Relaxed structures from a DFT study of the reaction SiCl* → Cl* + Si* on Rh(211) precovered with 23.4 Si per nm²

They can include metastable forms and reference structures, such as a clean host or a free molecule. Learned potentials proposed many of the starting structures, and made any amorphous part.

A slab (Rh72Si25), relaxed in rev-vdW-DF2 with the first 36 atoms held:
97
Lattice="10.4379 0 0 -2.0876 10.227 0 0 0 27.5" pbc="T T F"
Rh 9.394 0.852 6
Rh 7.307 2.557 6
Rh 5.219 4.261 6
Rh 3.131 5.966 6
Rh 1.044 7.67 6
Rh -1.044 9.375 6
Rh 3.479 0 6.778
Rh 1.392 1.704 6.778
Rh -0.696 3.409 6.778
Rh 7.654 5.114 6.778
Rh 5.567 6.818 6.778
Rh 3.479 8.523 6.778
Rh 5.915 0.852 7.556
Rh 3.827 2.557 7.556
Rh 1.74 4.261 7.556
Rh -0.348 5.966 7.556
Rh 8.002 7.67 7.556
Rh 5.915 9.375 7.556
Rh 0 0 8.334
Rh 8.35 1.704 8.334
Rh 6.263 3.409 8.334
Rh 4.175 5.114 8.334
Rh 2.088 6.818 8.334
Rh 0 8.523 8.334
Rh 2.436 0.852 9.112
Rh 0.348 2.557 9.112
Rh 8.698 4.261 9.112
Rh 6.611 5.966 9.112
Rh 4.523 7.67 9.112
Rh 2.436 9.375 9.112
Rh 6.959 0 9.89
Rh 4.871 1.704 9.89
Rh 2.783 3.409 9.89
Rh 0.696 5.114 9.89
Rh -1.392 6.818 9.89
Rh 6.959 8.523 9.89
Rh 9.375 0.853 10.616
Rh 7.276 2.566 10.629
Rh 3.166 5.943 10.632
Rh 1.043 7.66 10.625
Rh -1.035 9.38 10.624
Rh 5.207 4.239 10.693
Rh 9.723 3.41 11.407
Rh 7.627 5.131 11.416
Rh 5.571 6.817 11.44
Rh 3.466 8.505 11.396
Rh 1.369 1.689 11.45
Rh 1.387 10.205 11.456
Rh 3.762 2.467 12.198
Rh 1.708 4.217 12.153
Rh -0.368 5.97 12.192
Rh 8.044 7.704 12.238
Rh 5.928 9.363 12.193
Rh 5.869 0.774 12.253
Rh 8.316 1.694 12.942
Rh 2.081 6.738 12.93
Rh -0.006 0.049 12.979
Rh 0.102 8.523 13.008
Rh 6.171 3.299 13.156
Rh 4.119 5.013 13.189
Rh 8.707 4.278 13.689
Rh 4.455 7.846 13.72
Rh 6.709 6.133 13.896
Rh 0.434 2.74 14.021
Rh 2.432 0.861 14.154
Si 1.95 4.756 14.437
Si 6.548 1.265 14.536
Si 4.074 2.711 14.477
Rh 2.7 9.738 14.495
Si 9.31 1.11 14.919
Rh -0.965 6.717 14.887
Si 1.488 7.742 14.876
Rh 6.838 8.821 14.89
Si -1.208 9.156 14.864
Si 6.959 4.192 15.159
Si 4.787 6.142 15.169
Si -0.471 4.308 15.599
Si 4.374 8.731 15.931
Si 1.109 1.599 16.007
Si 7.356 6.904 16.073
Rh 3.67 4.378 16.186
Si 3.338 0.077 16.261
Rh 5.142 1.864 16.515
Rh 1.247 5.959 16.451
Rh 7.715 0.456 16.558
Si -0.031 8.156 16.935
Si 7.946 10.011 16.961
Si 3.401 6.728 17.223
Si 6.105 3.965 17.307
Si 1.51 3.552 17.402
Si -1.225 6.185 17.41
Si 9.583 3.841 17.904
Si 7.593 2.328 18.14
Si 3.608 3.042 18.337
Si 6.174 0.476 18.394
Si 3.804 0.672 18.613
Si 4.64 5.186 18.639
